Relaxed point defects in FeMnRh2 (Fm-3m)

Each is one defect in a periodic cell, named by the atoms that it adds and removes. Nearby atoms may have rearranged, and its site needn't be the most stable one. Unless it was free, the lattice is the bulk crystal's, which may come from another functional.

One Fe vacancy (Fe15Mn16Rh32, net moment 138.9 μB), relaxed in r2SCAN:
63
Lattice="-6.0383 6.0383 -6.0383 6.0383 6.0383 -6.0383 6.0383 -6.0383 -6.0383" pbc="T T T"
Rh 4.531 4.531 -13.585
Fe 3.012 3.012 -12.077
Mn 6.038 3.019 -12.077
Mn 3.019 6.038 -12.077
Rh 4.53 1.507 -10.57
Rh 7.547 1.507 -10.57
Rh 1.507 4.53 -10.57
Rh 4.531 4.531 -10.568
Rh 1.507 7.547 -10.57
Rh 1.532 1.532 -10.545
Mn 0 0 -9.101
Fe 3.012 0 -9.065
Mn 6.038 0 -9.057
Fe 9.065 0 -9.065
Fe 0 3.012 -9.065
Mn 3.019 3.019 -9.057
Mn 0 6.038 -9.057
Fe 0 9.065 -9.065
Fe 6.038 3.027 -9.05
Fe 3.027 6.038 -9.05
Rh 4.506 4.506 -7.57
Rh 1.507 -1.507 -7.547
Rh 4.531 -1.508 -7.545
Rh 7.545 -1.508 -7.545
Rh -1.507 1.507 -7.547
Rh 1.507 1.507 -7.547
Rh 4.531 1.508 -7.545
Rh 7.545 1.508 -7.545
Rh -1.508 4.531 -7.545
Rh 1.508 4.531 -7.545
Rh -1.508 7.545 -7.545
Rh 1.508 7.545 -7.545
Mn 6.038 -3.063 -6.038
Fe 3.027 -3.027 -6.038
Fe 0 0 -6.038
Mn 3.019 0 -6.038
Fe 6.038 0 -6.038
Fe -3.027 3.027 -6.038
Mn 0 3.019 -6.038
Fe 3.027 3.027 -6.038
Mn 6.038 3.063 -6.038
Mn -3.063 6.038 -6.038
Fe 0 6.038 -6.038
Mn 3.063 6.038 -6.038
Rh 4.506 -4.506 -4.506
Rh 1.507 -1.507 -4.53
Rh 4.531 -1.508 -4.531
Rh -1.507 1.507 -4.53
Rh 1.507 1.507 -4.53
Rh 4.531 1.508 -4.531
Rh -4.506 4.506 -4.506
Rh -1.508 4.531 -4.531
Rh 1.508 4.531 -4.531
Rh 4.506 4.506 -4.506
Mn 3.019 -3.019 -3.019
Mn 0 0 -2.975
Fe 3.012 0 -3.012
Mn -3.019 3.019 -3.019
Fe 0 3.012 -3.012
Mn 3.019 3.019 -3.019
Rh 1.532 -1.532 -1.532
Rh -1.532 1.532 -1.532
Rh 1.532 1.532 -1.532
